Relaxed structures from a DFT study of an adlayer of Cp on Rh(211)

They can include metastable forms and reference structures, such as a clean host or a free molecule. Learned potentials proposed many of the starting structures, and made any amorphous part.

A slab (C5H5Rh120), relaxed in rev-vdW-DF2 with the first 60 atoms held:
130
Lattice="13.4753 0 0 -2.6951 13.2031 0 0 0 27.5" pbc="T T F"
Rh 6.738 0 6
Rh -0.27 1.32 6
Rh 6.199 2.641 6
Rh -0.808 3.961 6
Rh 5.66 5.281 6
Rh -1.347 6.601 6
Rh 5.121 7.922 6
Rh -1.887 9.242 6
Rh 4.582 10.562 6
Rh -2.426 11.883 6
Rh 2.156 0.44 6.778
Rh 8.624 1.76 6.778
Rh 1.617 3.081 6.778
Rh 8.085 4.401 6.778
Rh 1.078 5.721 6.778
Rh 7.546 7.042 6.778
Rh 0.539 8.362 6.778
Rh 7.007 9.682 6.778
Rh 0 11.002 6.778
Rh 6.468 12.323 6.778
Rh 11.05 0.88 7.556
Rh 4.043 2.2 7.556
Rh 10.511 3.521 7.556
Rh 3.504 4.841 7.556
Rh 9.972 6.161 7.556
Rh 2.965 7.482 7.556
Rh 9.433 8.802 7.556
Rh 2.426 10.122 7.556
Rh 8.894 11.443 7.556
Rh 1.887 12.763 7.556
Rh 0 0 8.334
Rh 6.468 1.32 8.334
Rh -0.539 2.641 8.334
Rh 5.929 3.961 8.334
Rh -1.078 5.281 8.334
Rh 5.39 6.601 8.334
Rh -1.617 7.922 8.334
Rh 4.851 9.242 8.334
Rh -2.156 10.562 8.334
Rh 4.312 11.883 8.334
Rh 8.894 0.44 9.112
Rh 1.887 1.76 9.112
Rh 8.355 3.081 9.112
Rh 1.347 4.401 9.112
Rh 7.816 5.721 9.112
Rh 0.808 7.042 9.112
Rh 7.277 8.362 9.112
Rh 0.27 9.682 9.112
Rh 6.738 11.002 9.112
Rh -0.269 12.323 9.112
Rh 4.312 0.88 9.89
Rh 10.78 2.2 9.89
Rh 3.773 3.521 9.89
Rh 10.241 4.841 9.89
Rh 3.234 6.161 9.89
Rh 9.702 7.482 9.89
Rh 2.695 8.802 9.89
Rh 9.163 10.122 9.89
Rh 2.156 11.443 9.89
Rh 8.624 12.763 9.89
Rh 13.183 1.316 10.654
Rh 6.179 2.638 10.653
Rh 12.645 3.957 10.655
Rh 5.641 5.282 10.659
Rh 12.106 6.599 10.661
Rh 5.107 7.919 10.658
Rh 11.57 9.239 10.662
Rh 4.566 10.555 10.659
Rh 11.027 11.877 10.661
Rh 4.024 13.199 10.652
Rh 2.121 0.432 11.392
Rh 8.593 1.754 11.39
Rh 1.582 3.073 11.393
Rh 8.052 4.406 11.397
Rh 1.045 5.715 11.392
Rh 7.517 7.049 11.42
Rh 0.516 8.357 11.387
Rh 6.984 9.664 11.419
Rh -0.024 10.997 11.386
Rh 6.44 12.306 11.396
Rh 11.048 0.871 12.176
Rh 4.035 2.2 12.175
Rh 10.505 3.53 12.176
Rh 3.498 4.84 12.176
Rh 9.97 6.182 12.197
Rh 2.963 7.481 12.178
Rh 9.434 8.802 12.19
Rh 2.424 10.123 12.179
Rh 8.9 11.424 12.197
Rh 1.881 12.763 12.176
Rh 0.001 -0.001 13.039
Rh 6.461 1.322 13.036
Rh 12.934 2.644 13.037
Rh 5.919 3.955 13.033
Rh -1.078 5.29 13.04
Rh 5.383 6.603 13.042
Rh -1.608 7.933 13.039
Rh 4.846 9.243 13.04
Rh -2.145 10.562 13.039
Rh 4.301 11.89 13.032
Rh 8.87 0.447 13.689
Rh 1.872 1.759 13.692
Rh 8.335 3.066 13.69
Rh 1.335 4.399 13.692
Rh 7.8 5.684 13.68
Rh 0.798 7.042 13.693
Rh 0.263 9.683 13.693
Rh 6.708 11.031 13.68
Rh -0.28 12.321 13.694
Rh 7.225 8.352 13.823
Rh 4.253 0.869 14.413
Rh 10.72 2.188 14.407
Rh 3.713 3.509 14.412
Rh 10.189 4.794 14.407
Rh 3.174 6.149 14.415
Rh 2.637 8.79 14.416
Rh 2.1 11.432 14.415
Rh 8.557 12.785 14.407
Rh 9.641 7.445 14.466
Rh 9.093 10.13 14.466
C 7.359 8.378 15.991
C 8.428 7.394 16.271
H 6.32 8.167 16.267
C 7.958 9.702 16.271
H 8.214 6.365 16.561
C 9.643 8.098 16.57
C 9.351 9.53 16.57
H 7.359 10.566 16.562
H 10.526 7.668 17.044
H 9.996 10.271 17.043

A slab (C5H5Rh120), relaxed in rev-vdW-DF2 with the first 60 atoms held:
130
Lattice="13.4753 0 0 -2.6951 13.2031 0 0 0 27.5" pbc="T T F"
Rh 6.738 0 6
Rh -0.27 1.32 6
Rh 6.199 2.641 6
Rh -0.808 3.961 6
Rh 5.66 5.281 6
Rh -1.347 6.601 6
Rh 5.121 7.922 6
Rh -1.887 9.242 6
Rh 4.582 10.562 6
Rh -2.426 11.883 6
Rh 2.156 0.44 6.778
Rh 8.624 1.76 6.778
Rh 1.617 3.081 6.778
Rh 8.085 4.401 6.778
Rh 1.078 5.721 6.778
Rh 7.546 7.042 6.778
Rh 0.539 8.362 6.778
Rh 7.007 9.682 6.778
Rh 0 11.002 6.778
Rh 6.468 12.323 6.778
Rh 11.05 0.88 7.556
Rh 4.043 2.2 7.556
Rh 10.511 3.521 7.556
Rh 3.504 4.841 7.556
Rh 9.972 6.161 7.556
Rh 2.965 7.482 7.556
Rh 9.433 8.802 7.556
Rh 2.426 10.122 7.556
Rh 8.894 11.443 7.556
Rh 1.887 12.763 7.556
Rh 0 0 8.334
Rh 6.468 1.32 8.334
Rh -0.539 2.641 8.334
Rh 5.929 3.961 8.334
Rh -1.078 5.281 8.334
Rh 5.39 6.601 8.334
Rh -1.617 7.922 8.334
Rh 4.851 9.242 8.334
Rh -2.156 10.562 8.334
Rh 4.312 11.883 8.334
Rh 8.894 0.44 9.112
Rh 1.887 1.76 9.112
Rh 8.355 3.081 9.112
Rh 1.347 4.401 9.112
Rh 7.816 5.721 9.112
Rh 0.808 7.042 9.112
Rh 7.277 8.362 9.112
Rh 0.27 9.682 9.112
Rh 6.738 11.002 9.112
Rh -0.269 12.323 9.112
Rh 4.312 0.88 9.89
Rh 10.78 2.2 9.89
Rh 3.773 3.521 9.89
Rh 10.241 4.841 9.89
Rh 3.234 6.161 9.89
Rh 9.702 7.482 9.89
Rh 2.695 8.802 9.89
Rh 9.163 10.122 9.89
Rh 2.156 11.443 9.89
Rh 8.624 12.763 9.89
Rh 13.187 1.315 10.652
Rh 6.175 2.635 10.654
Rh 12.647 3.958 10.652
Rh 5.636 5.278 10.655
Rh 12.11 6.603 10.658
Rh 5.098 7.919 10.66
Rh 11.576 9.24 10.656
Rh 4.567 10.56 10.656
Rh 11.034 11.876 10.658
Rh 4.02 13.197 10.658
Rh 2.129 0.423 11.397
Rh 8.589 1.752 11.393
Rh 1.586 3.074 11.388
Rh 8.05 4.394 11.392
Rh 1.046 5.726 11.397
Rh 7.512 7.035 11.392
Rh 0.508 8.375 11.43
Rh 6.982 9.676 11.39
Rh -0.023 10.978 11.429
Rh 6.441 12.317 11.39
Rh 11.045 0.88 12.176
Rh 4.041 2.191 12.177
Rh 10.504 3.52 12.175
Rh 3.498 4.85 12.177
Rh 9.966 6.161 12.177
Rh 2.956 7.507 12.201
Rh 9.43 8.802 12.177
Rh 2.429 10.123 12.184
Rh 8.891 11.442 12.179
Rh 1.887 12.739 12.199
Rh 13.463 0.008 13.032
Rh 6.467 1.32 13.039
Rh 12.929 2.642 13.036
Rh 5.926 3.964 13.037
Rh 12.386 5.273 13.033
Rh 5.388 6.609 13.039
Rh 11.846 7.921 13.029
Rh 4.858 9.255 13.035
Rh 11.309 10.563 13.029
Rh 4.322 11.88 13.033
Rh 8.883 0.439 13.694
Rh 1.862 1.766 13.688
Rh 8.34 3.078 13.692
Rh 1.327 4.387 13.688
Rh 7.801 5.719 13.692
Rh 0.791 7.001 13.677
Rh 7.265 8.361 13.693
Rh 6.729 11.003 13.694
Rh -0.301 12.352 13.678
Rh 0.215 9.671 13.881
Rh 4.243 0.903 14.409
Rh 10.721 2.19 14.414
Rh 3.711 3.508 14.409
Rh 10.18 4.83 14.413
Rh 3.18 6.111 14.409
Rh 9.64 7.469 14.416
Rh 9.104 10.109 14.417
Rh 2.127 11.466 14.448
Rh 8.568 12.751 14.415
Rh 2.671 8.764 14.455
C 0.257 8.951 15.999
C 0.001 10.358 16.004
H -0.507 8.183 16.127
H -0.984 10.806 16.135
C 1.681 8.736 16.324
C 1.259 11.06 16.327
C 2.283 10.043 16.493
H 2.024 7.845 16.856
H 1.265 12.004 16.878
H 3.241 10.219 16.979

A slab (C5H5Rh120), relaxed in rev-vdW-DF2 with the first 60 atoms held:
130
Lattice="13.4753 0 0 -2.6951 13.2031 0 0 0 27.5" pbc="T T F"
Rh 6.738 0 6
Rh -0.27 1.32 6
Rh 6.199 2.641 6
Rh -0.808 3.961 6
Rh 5.66 5.281 6
Rh -1.347 6.601 6
Rh 5.121 7.922 6
Rh -1.887 9.242 6
Rh 4.582 10.562 6
Rh -2.426 11.883 6
Rh 2.156 0.44 6.778
Rh 8.624 1.76 6.778
Rh 1.617 3.081 6.778
Rh 8.085 4.401 6.778
Rh 1.078 5.721 6.778
Rh 7.546 7.042 6.778
Rh 0.539 8.362 6.778
Rh 7.007 9.682 6.778
Rh 0 11.002 6.778
Rh 6.468 12.323 6.778
Rh 11.05 0.88 7.556
Rh 4.043 2.2 7.556
Rh 10.511 3.521 7.556
Rh 3.504 4.841 7.556
Rh 9.972 6.161 7.556
Rh 2.965 7.482 7.556
Rh 9.433 8.802 7.556
Rh 2.426 10.122 7.556
Rh 8.894 11.443 7.556
Rh 1.887 12.763 7.556
Rh 0 0 8.334
Rh 6.468 1.32 8.334
Rh -0.539 2.641 8.334
Rh 5.929 3.961 8.334
Rh -1.078 5.281 8.334
Rh 5.39 6.601 8.334
Rh -1.617 7.922 8.334
Rh 4.851 9.242 8.334
Rh -2.156 10.562 8.334
Rh 4.312 11.883 8.334
Rh 8.894 0.44 9.112
Rh 1.887 1.76 9.112
Rh 8.355 3.081 9.112
Rh 1.347 4.401 9.112
Rh 7.816 5.721 9.112
Rh 0.808 7.042 9.112
Rh 7.277 8.362 9.112
Rh 0.27 9.682 9.112
Rh 6.738 11.002 9.112
Rh -0.269 12.323 9.112
Rh 4.312 0.88 9.89
Rh 10.78 2.2 9.89
Rh 3.773 3.521 9.89
Rh 10.241 4.841 9.89
Rh 3.234 6.161 9.89
Rh 9.702 7.482 9.89
Rh 2.695 8.802 9.89
Rh 9.163 10.122 9.89
Rh 2.156 11.443 9.89
Rh 8.624 12.763 9.89
Rh 4.576 10.561 10.641
Rh 4.024 13.199 10.649
Rh 13.184 1.314 10.651
Rh 6.18 2.637 10.651
Rh 12.645 3.957 10.651
Rh 5.639 5.278 10.652
Rh 12.104 6.6 10.671
Rh 5.101 7.919 10.65
Rh 11.569 9.239 10.69
Rh 11.027 11.875 10.671
Rh 2.121 0.428 11.388
Rh 8.591 1.754 11.389
Rh 1.58 3.072 11.389
Rh 8.053 4.397 11.393
Rh 1.04 5.717 11.388
Rh 7.517 7.033 11.396
Rh 0.496 8.355 11.399
Rh 6.979 9.678 11.397
Rh -0.042 10.992 11.399
Rh 6.438 12.314 11.393
Rh 11.045 0.878 12.174
Rh 4.036 2.2 12.17
Rh 10.505 3.522 12.174
Rh 3.495 4.837 12.17
Rh 9.979 6.165 12.185
Rh 2.957 7.484 12.17
Rh 9.436 8.803 12.172
Rh 2.413 10.123 12.166
Rh 8.903 11.443 12.185
Rh 1.881 12.76 12.169
Rh -0.002 0.014 13.034
Rh 6.469 1.324 13.033
Rh 12.932 2.642 13.04
Rh 5.916 3.953 13.027
Rh -1.076 5.272 13.033
Rh 5.38 6.595 13.028
Rh 4.836 9.251 13.024
Rh 4.297 11.889 13.02
Rh 11.859 7.895 13.246
Rh 11.309 10.591 13.246
Rh 8.87 0.437 13.688
Rh 1.874 1.768 13.693
Rh 8.33 3.076 13.688
Rh 1.339 4.39 13.693
Rh 7.776 5.698 13.698
Rh 0.837 7.013 13.687
Rh 7.205 8.348 13.689
Rh 0.271 9.681 13.723
Rh 6.689 11.011 13.697
Rh -0.253 12.361 13.689
Rh 4.271 0.883 14.411
Rh 10.711 2.187 14.41
Rh 3.719 3.509 14.41
Rh 10.169 4.804 14.409
Rh 3.197 6.141 14.41
Rh 9.552 7.467 14.429
Rh 2.677 8.793 14.41
Rh 9.019 10.08 14.426
Rh 2.135 11.444 14.411
Rh 8.543 12.768 14.409
C -1.443 8.128 15.483
C -0.791 9.464 15.486
C -1.906 10.447 15.479
H -0.881 7.253 15.826
H -1.723 11.472 15.819
C 10.65 8.302 15.981
C 10.36 9.756 15.979
H 0.026 9.627 16.213
H 10.29 7.674 16.811
H 9.785 10.2 16.807

A slab (C5H5Rh120), relaxed in rev-vdW-DF2 with the first 60 atoms held:
130
Lattice="13.4753 0 0 -2.6951 13.2031 0 0 0 27.5" pbc="T T F"
Rh 6.738 0 6
Rh -0.27 1.32 6
Rh 6.199 2.641 6
Rh -0.808 3.961 6
Rh 5.66 5.281 6
Rh -1.347 6.601 6
Rh 5.121 7.922 6
Rh -1.887 9.242 6
Rh 4.582 10.562 6
Rh -2.426 11.883 6
Rh 2.156 0.44 6.778
Rh 8.624 1.76 6.778
Rh 1.617 3.081 6.778
Rh 8.085 4.401 6.778
Rh 1.078 5.721 6.778
Rh 7.546 7.042 6.778
Rh 0.539 8.362 6.778
Rh 7.007 9.682 6.778
Rh 0 11.002 6.778
Rh 6.468 12.323 6.778
Rh 11.05 0.88 7.556
Rh 4.043 2.2 7.556
Rh 10.511 3.521 7.556
Rh 3.504 4.841 7.556
Rh 9.972 6.161 7.556
Rh 2.965 7.482 7.556
Rh 9.433 8.802 7.556
Rh 2.426 10.122 7.556
Rh 8.894 11.443 7.556
Rh 1.887 12.763 7.556
Rh 0 0 8.334
Rh 6.468 1.32 8.334
Rh -0.539 2.641 8.334
Rh 5.929 3.961 8.334
Rh -1.078 5.281 8.334
Rh 5.39 6.601 8.334
Rh -1.617 7.922 8.334
Rh 4.851 9.242 8.334
Rh -2.156 10.562 8.334
Rh 4.312 11.883 8.334
Rh 8.894 0.44 9.112
Rh 1.887 1.76 9.112
Rh 8.355 3.081 9.112
Rh 1.347 4.401 9.112
Rh 7.816 5.721 9.112
Rh 0.808 7.042 9.112
Rh 7.277 8.362 9.112
Rh 0.27 9.682 9.112
Rh 6.738 11.002 9.112
Rh -0.269 12.323 9.112
Rh 4.312 0.88 9.89
Rh 10.78 2.2 9.89
Rh 3.773 3.521 9.89
Rh 10.241 4.841 9.89
Rh 3.234 6.161 9.89
Rh 9.702 7.482 9.89
Rh 2.695 8.802 9.89
Rh 9.163 10.122 9.89
Rh 2.156 11.443 9.89
Rh 8.624 12.763 9.89
Rh 13.18 1.319 10.659
Rh 6.18 2.638 10.653
Rh 12.643 3.958 10.655
Rh 5.641 5.278 10.654
Rh 12.105 6.596 10.655
Rh 5.102 7.919 10.653
Rh 11.566 9.235 10.657
Rh 4.562 10.56 10.655
Rh 11.026 11.878 10.659
Rh 4.024 13.201 10.652
Rh 2.127 0.435 11.39
Rh 8.597 1.748 11.399
Rh 1.583 3.074 11.393
Rh 8.055 4.396 11.393
Rh 1.043 5.714 11.393
Rh 7.516 7.043 11.398
Rh 0.505 8.354 11.392
Rh 6.98 9.682 11.4
Rh -0.027 10.996 11.388
Rh 6.441 12.315 11.396
Rh 11.053 0.857 12.209
Rh 4.04 2.202 12.176
Rh 10.51 3.511 12.18
Rh 3.5 4.843 12.176
Rh 9.966 6.174 12.179
Rh 2.962 7.483 12.176
Rh 9.427 8.823 12.205
Rh 2.422 10.122 12.176
Rh 8.891 11.448 12.191
Rh 1.886 12.764 12.175
Rh 0.011 0.006 13.015
Rh 6.458 1.33 13.031
Rh -0.535 2.645 13.041
Rh 5.927 3.966 13.039
Rh -1.079 5.284 13.037
Rh 5.385 6.602 13.034
Rh -1.616 7.926 13.04
Rh 4.847 9.242 13.038
Rh -2.143 10.566 13.02
Rh 4.306 11.895 13.039
Rh 8.882 0.447 13.693
Rh 1.88 1.761 13.693
Rh 8.335 3.083 13.691
Rh 1.336 4.401 13.694
Rh 7.799 5.72 13.692
Rh 0.797 7.041 13.693
Rh 7.263 8.357 13.698
Rh 0.26 9.683 13.693
Rh 6.691 10.999 13.681
Rh -0.273 12.323 13.691
Rh 4.256 0.869 14.414
Rh 10.708 2.221 14.409
Rh 3.717 3.511 14.413
Rh 10.178 4.833 14.408
Rh 3.176 6.152 14.412
Rh 9.644 7.452 14.414
Rh 2.637 8.792 14.412
Rh 2.101 11.432 14.413
Rh 9.128 10.132 14.474
Rh 8.592 12.773 14.534
H -2.399 12.819 16.204
C 9.93 10.873 16.327
C 10.108 12.325 16.264
C 8.519 10.631 16.497
C 7.865 11.948 16.548
H 10.742 10.193 16.59
C 8.875 12.966 16.62
H 6.814 12.095 16.794
H 8.066 9.736 16.926
H 11.449 0.784 16.979

A slab (C5H5Rh120), relaxed in rev-vdW-DF2 with the first 60 atoms held:
130
Lattice="13.4753 0 0 -2.6951 13.2031 0 0 0 27.5" pbc="T T F"
Rh 6.738 0 6
Rh -0.27 1.32 6
Rh 6.199 2.641 6
Rh -0.808 3.961 6
Rh 5.66 5.281 6
Rh -1.347 6.601 6
Rh 5.121 7.922 6
Rh -1.887 9.242 6
Rh 4.582 10.562 6
Rh -2.426 11.883 6
Rh 2.156 0.44 6.778
Rh 8.624 1.76 6.778
Rh 1.617 3.081 6.778
Rh 8.085 4.401 6.778
Rh 1.078 5.721 6.778
Rh 7.546 7.042 6.778
Rh 0.539 8.362 6.778
Rh 7.007 9.682 6.778
Rh 0 11.002 6.778
Rh 6.468 12.323 6.778
Rh 11.05 0.88 7.556
Rh 4.043 2.2 7.556
Rh 10.511 3.521 7.556
Rh 3.504 4.841 7.556
Rh 9.972 6.161 7.556
Rh 2.965 7.482 7.556
Rh 9.433 8.802 7.556
Rh 2.426 10.122 7.556
Rh 8.894 11.443 7.556
Rh 1.887 12.763 7.556
Rh 0 0 8.334
Rh 6.468 1.32 8.334
Rh -0.539 2.641 8.334
Rh 5.929 3.961 8.334
Rh -1.078 5.281 8.334
Rh 5.39 6.601 8.334
Rh -1.617 7.922 8.334
Rh 4.851 9.242 8.334
Rh -2.156 10.562 8.334
Rh 4.312 11.883 8.334
Rh 8.894 0.44 9.112
Rh 1.887 1.76 9.112
Rh 8.355 3.081 9.112
Rh 1.347 4.401 9.112
Rh 7.816 5.721 9.112
Rh 0.808 7.042 9.112
Rh 7.277 8.362 9.112
Rh 0.27 9.682 9.112
Rh 6.738 11.002 9.112
Rh -0.269 12.323 9.112
Rh 4.312 0.88 9.89
Rh 10.78 2.2 9.89
Rh 3.773 3.521 9.89
Rh 10.241 4.841 9.89
Rh 3.234 6.161 9.89
Rh 9.702 7.482 9.89
Rh 2.695 8.802 9.89
Rh 9.163 10.122 9.89
Rh 2.156 11.443 9.89
Rh 8.624 12.763 9.89
Rh 13.191 1.313 10.658
Rh 6.176 2.635 10.662
Rh 12.648 3.957 10.652
Rh 5.637 5.277 10.654
Rh 12.108 6.599 10.652
Rh 5.098 7.918 10.655
Rh 11.57 9.243 10.659
Rh 4.56 10.56 10.662
Rh 11.036 11.88 10.657
Rh 4.024 13.199 10.662
Rh 2.133 0.422 11.418
Rh 8.6 1.754 11.386
Rh 1.589 3.063 11.396
Rh 8.05 4.392 11.392
Rh 1.047 5.715 11.39
Rh 7.511 7.034 11.392
Rh 0.506 8.367 11.396
Rh 6.973 9.676 11.392
Rh -0.029 11.009 11.419
Rh 6.445 12.318 11.387
Rh 11.048 0.881 12.179
Rh 4.048 2.181 12.198
Rh 10.505 3.521 12.176
Rh 3.502 4.832 12.176
Rh 9.964 6.16 12.175
Rh 2.958 7.491 12.176
Rh 9.427 8.8 12.176
Rh 2.423 10.143 12.198
Rh 8.892 11.442 12.178
Rh 1.888 12.763 12.191
Rh 13.47 0.001 13.039
Rh 6.479 1.32 13.04
Rh 12.924 2.648 13.032
Rh 5.93 3.96 13.04
Rh 12.39 5.283 13.036
Rh 5.388 6.605 13.038
Rh 11.847 7.915 13.033
Rh 4.85 9.251 13.04
Rh 11.311 10.563 13.04
Rh 4.32 11.894 13.04
Rh 8.886 0.44 13.693
Rh 1.856 1.789 13.679
Rh 8.344 3.079 13.694
Rh 1.324 4.408 13.689
Rh 7.801 5.719 13.692
Rh 0.788 7.027 13.689
Rh 7.263 8.36 13.692
Rh 0.252 9.644 13.679
Rh 6.727 11.002 13.693
Rh -0.323 12.312 13.816
Rh 10.724 2.189 14.415
Rh 3.706 3.542 14.407
Rh 10.182 4.83 14.413
Rh 3.173 6.149 14.407
Rh 9.642 7.469 14.412
Rh 2.642 8.755 14.407
Rh 9.102 10.11 14.415
Rh 8.566 12.751 14.416
Rh 4.238 0.887 14.468
Rh 2.091 11.406 14.468
C -0.213 12.334 15.98
H -1.253 12.122 16.248
C 3.079 0.456 16.264
C 0.856 11.35 16.264
C 4.47 0.284 16.57
H 2.477 1.319 16.55
H 0.64 10.32 16.55
C 2.068 12.054 16.57
H 5.111 1.023 17.051
H 2.947 11.625 17.052

A slab (Rh120), relaxed in rev-vdW-DF2 with the first 60 atoms held:
120
Lattice="13.4753 0 0 -2.6951 13.2031 0 0 0 22.5" pbc="T T F"
Rh 6.738 0 6
Rh -0.27 1.32 6
Rh 6.199 2.641 6
Rh -0.808 3.961 6
Rh 5.66 5.281 6
Rh -1.347 6.601 6
Rh 5.121 7.922 6
Rh -1.887 9.242 6
Rh 4.582 10.562 6
Rh -2.426 11.883 6
Rh 2.156 0.44 6.778
Rh 8.624 1.76 6.778
Rh 1.617 3.081 6.778
Rh 8.085 4.401 6.778
Rh 1.078 5.721 6.778
Rh 7.546 7.042 6.778
Rh 0.539 8.362 6.778
Rh 7.007 9.682 6.778
Rh 0 11.002 6.778
Rh 6.468 12.323 6.778
Rh 11.05 0.88 7.556
Rh 4.043 2.2 7.556
Rh 10.511 3.521 7.556
Rh 3.504 4.841 7.556
Rh 9.972 6.161 7.556
Rh 2.965 7.482 7.556
Rh 9.433 8.802 7.556
Rh 2.426 10.122 7.556
Rh 8.894 11.443 7.556
Rh 1.887 12.763 7.556
Rh 0 0 8.334
Rh 6.468 1.32 8.334
Rh -0.539 2.641 8.334
Rh 5.929 3.961 8.334
Rh -1.078 5.281 8.334
Rh 5.39 6.601 8.334
Rh -1.617 7.922 8.334
Rh 4.851 9.242 8.334
Rh -2.156 10.562 8.334
Rh 4.312 11.883 8.334
Rh 8.894 0.44 9.112
Rh 1.887 1.76 9.112
Rh 8.355 3.081 9.112
Rh 1.347 4.401 9.112
Rh 7.816 5.721 9.112
Rh 0.808 7.042 9.112
Rh 7.277 8.362 9.112
Rh 0.27 9.682 9.112
Rh 6.738 11.002 9.112
Rh -0.269 12.323 9.112
Rh 4.312 0.88 9.89
Rh 10.78 2.2 9.89
Rh 3.773 3.521 9.89
Rh 10.241 4.841 9.89
Rh 3.234 6.161 9.89
Rh 9.702 7.482 9.89
Rh 2.695 8.802 9.89
Rh 9.163 10.122 9.89
Rh 2.156 11.443 9.89
Rh 8.624 12.763 9.89
Rh 13.185 1.316 10.655
Rh 6.178 2.637 10.654
Rh 12.646 3.957 10.655
Rh 5.638 5.277 10.655
Rh 12.107 6.597 10.654
Rh 5.1 7.918 10.655
Rh 11.568 9.238 10.654
Rh 4.561 10.559 10.654
Rh 11.029 11.879 10.654
Rh 4.022 13.199 10.654
Rh 2.123 0.433 11.392
Rh 8.591 1.754 11.392
Rh 1.584 3.074 11.392
Rh 8.052 4.394 11.392
Rh 1.045 5.714 11.392
Rh 7.512 7.034 11.392
Rh 0.506 8.355 11.392
Rh 6.973 9.675 11.392
Rh -0.033 10.995 11.392
Rh 6.434 12.316 11.392
Rh 11.046 0.88 12.177
Rh 4.039 2.2 12.177
Rh 10.507 3.521 12.177
Rh 3.499 4.841 12.177
Rh 9.968 6.162 12.177
Rh 2.961 7.481 12.177
Rh 9.429 8.802 12.177
Rh 2.421 10.122 12.177
Rh 8.89 11.442 12.177
Rh 1.883 12.763 12.177
Rh -0.001 0.003 13.038
Rh 6.467 1.324 13.038
Rh -0.54 2.644 13.038
Rh 5.929 3.964 13.038
Rh -1.079 5.285 13.038
Rh 5.389 6.605 13.038
Rh -1.618 7.925 13.038
Rh 4.85 9.245 13.038
Rh -2.157 10.565 13.038
Rh 4.311 11.886 13.038
Rh 8.881 0.438 13.692
Rh 1.874 1.759 13.692
Rh 8.342 3.08 13.692
Rh 1.335 4.4 13.692
Rh 7.803 5.72 13.692
Rh 0.796 7.04 13.692
Rh 7.264 8.361 13.692
Rh 0.257 9.681 13.692
Rh 6.726 11.001 13.692
Rh -0.282 12.322 13.692
Rh 4.253 0.869 14.413
Rh 10.721 2.189 14.413
Rh 3.714 3.509 14.413
Rh 10.182 4.83 14.413
Rh 3.175 6.15 14.413
Rh 9.643 7.47 14.413
Rh 2.636 8.791 14.413
Rh 9.104 10.111 14.413
Rh 2.097 11.431 14.413
Rh 8.565 12.751 14.413
